Relaxed point defects in ZnSnP2 (I-42d)

Each is one defect in a periodic cell, named by the atoms that it adds and removes. Nearby atoms may have rearranged, and its site needn't be the most stable one. Unless it was free, the lattice is the bulk crystal's, which may come from another functional.

One Zn vacancy (P24Sn12Zn11), loosely relaxed in r2SCAN:
47
Lattice="2.8252 -8.4755 -5.6625 2.8252 8.4755 -5.6625 8.4755 -2.8252 5.6625" pbc="T T T"
Zn 5.763 -2.752 -8.474
Zn 5.505 3.093 -8.204
P 4.322 -4.027 -7.1
P 7.145 -1.498 -7.036
P 4.3 1.496 -7.039
Zn 2.898 -2.782 -5.694
Zn 2.884 2.847 -5.651
P 2.949 -8.382 -5.605
Zn 8.461 -2.873 -5.645
Sn 5.711 -0.046 -5.607
Sn 11.332 -0.001 -5.622
Sn 5.378 -5.806 -5.491
P 12.935 -4.188 -4.361
P 7.145 -4.29 -4.268
P 4.116 -1.402 -4.179
P 9.788 -1.43 -4.244
P 7.21 1.433 -4.221
P 4.168 4.256 -4.231
Sn 5.404 -8.191 -2.936
Sn 11.36 -2.785 -2.856
Zn 8.471 -5.616 -2.818
Sn 5.726 -2.817 -2.842
Zn 8.497 -0.001 -2.833
Zn 2.901 0.099 -2.769
Sn 5.656 2.81 -2.78
P 10.003 -10.065 -1.367
P 7.127 -6.984 -1.415
P 9.944 -4.331 -1.44
P 7.084 -1.262 -1.39
P 9.935 1.28 -1.423
P 7.093 4.358 -1.401
P 4.32 -4.284 -1.332
P 1.376 -1.206 -1.314
P 4.236 1.364 -1.315
Zn 5.745 -5.694 0.014
Sn 8.541 -2.779 -0.017
Zn 5.647 0.012 0.021
Sn 8.491 2.796 -0.026
Sn 2.929 -2.748 0.151
P 10.072 -7.011 1.438
P 6.985 -4.195 1.402
P 10.064 -1.381 1.436
P 6.969 1.417 1.454
P 4.356 -1.273 1.57
Sn 8.469 -5.612 2.842
Zn 5.673 -2.828 2.838
Sn 8.581 0.08 2.855

One Zn vacancy (P24Sn12Zn11, charge +2), loosely relaxed in r2SCAN:
47
Lattice="2.8252 -8.4755 -5.6625 2.8252 8.4755 -5.6625 8.4755 -2.8252 5.6625" pbc="T T T"
P 5.645 0.004 -11.305
Zn 5.762 -2.83 -8.416
Zn 5.435 3.159 -8.206
P 7.131 -1.355 -7.182
P 4.273 1.537 -7.065
P 4.361 -4.202 -6.913
Zn 2.94 -2.795 -5.652
Zn 8.486 -2.76 -5.733
Zn 2.847 2.849 -5.669
Sn 5.69 0.021 -5.637
Sn 11.325 0.006 -5.621
Sn 5.683 5.716 -5.527
Sn 5.723 -5.804 -5.365
P 12.886 -4.221 -4.348
P 9.764 -1.388 -4.263
P 7.262 -4.164 -4.213
P 4.145 -1.379 -4.184
P 7.192 1.449 -4.226
P 4.122 4.235 -4.228
Sn 5.684 -8.168 -2.993
Sn 11.344 -2.751 -2.875
Sn 11.23 2.848 -2.851
Zn 8.569 -5.563 -2.798
Sn 5.72 -2.769 -2.804
Zn 8.476 0.02 -2.847
Zn 2.875 0.07 -2.757
Sn 5.629 2.813 -2.795
Zn 8.461 5.599 -2.829
P 9.947 -10.109 -1.384
P 7.168 -6.881 -1.395
P 4.277 -4.255 -1.351
P 10.028 -4.326 -1.416
P 7.145 -1.273 -1.387
P 9.898 1.278 -1.433
P 7.056 4.345 -1.406
P 1.311 -1.24 -1.34
P 4.286 1.279 -1.301
Zn 5.684 -5.648 0.01
Sn 8.577 -2.801 -0.009
Zn 5.757 -0.013 0.035
Sn 8.463 2.783 -0.038
P 10.038 -6.987 1.411
P 6.964 -4.18 1.373
P 10.09 -1.398 1.441
P 4.403 -1.324 1.485
P 7.008 1.41 1.508
Sn 8.612 0.012 2.889

One Zn vacancy (P24Sn12Zn11, charge +1, atomic moments summing to 0.6 μB), loosely relaxed in r2SCAN:
47
Lattice="2.8252 -8.4755 -5.6625 2.8252 8.4755 -5.6625 8.4755 -2.8252 5.6625" pbc="T T T"
Zn 5.768 -2.791 -8.451
Zn 5.486 3.114 -8.225
P 7.136 -1.433 -7.098
P 4.296 1.518 -7.056
P 4.341 -4.099 -7.015
Zn 2.926 -2.776 -5.668
Zn 8.481 -2.809 -5.689
Zn 2.869 2.846 -5.663
P 2.86 -8.451 -5.635
Sn 5.702 -0.012 -5.618
Sn 5.569 -5.772 -5.419
P 12.907 -4.209 -4.351
P 9.783 -1.405 -4.255
P 7.222 -4.211 -4.232
P 4.131 -1.382 -4.171
P 7.204 1.442 -4.222
P 4.152 4.245 -4.234
Sn 5.545 -8.178 -2.959
Sn 11.353 -2.762 -2.864
Zn 8.528 -5.588 -2.808
Sn 5.729 -2.787 -2.821
Zn 8.492 0.011 -2.84
Sn 5.643 2.81 -2.786
Zn 8.48 5.618 -2.833
Zn 2.887 0.091 -2.749
P 9.971 -10.086 -1.385
P 7.156 -6.93 -1.405
P 9.99 -4.325 -1.429
P 7.123 -1.265 -1.386
P 9.922 1.282 -1.429
P 7.077 4.351 -1.405
P 4.302 -4.271 -1.349
P 1.341 -1.232 -1.327
P 4.265 1.326 -1.298
Sn 8.508 -8.469 0.04
Zn 5.716 -5.671 0.008
Sn 8.565 -2.789 -0.011
Zn 5.71 -0.001 0.031
Sn 8.477 2.788 -0.036
Sn 2.904 -2.754 0.145
P 10.066 -7 1.419
P 6.978 -4.19 1.383
P 10.083 -1.39 1.439
P 4.385 -1.295 1.532
P 6.996 1.416 1.48
Sn 8.442 -5.625 2.817
Sn 8.605 0.047 2.87
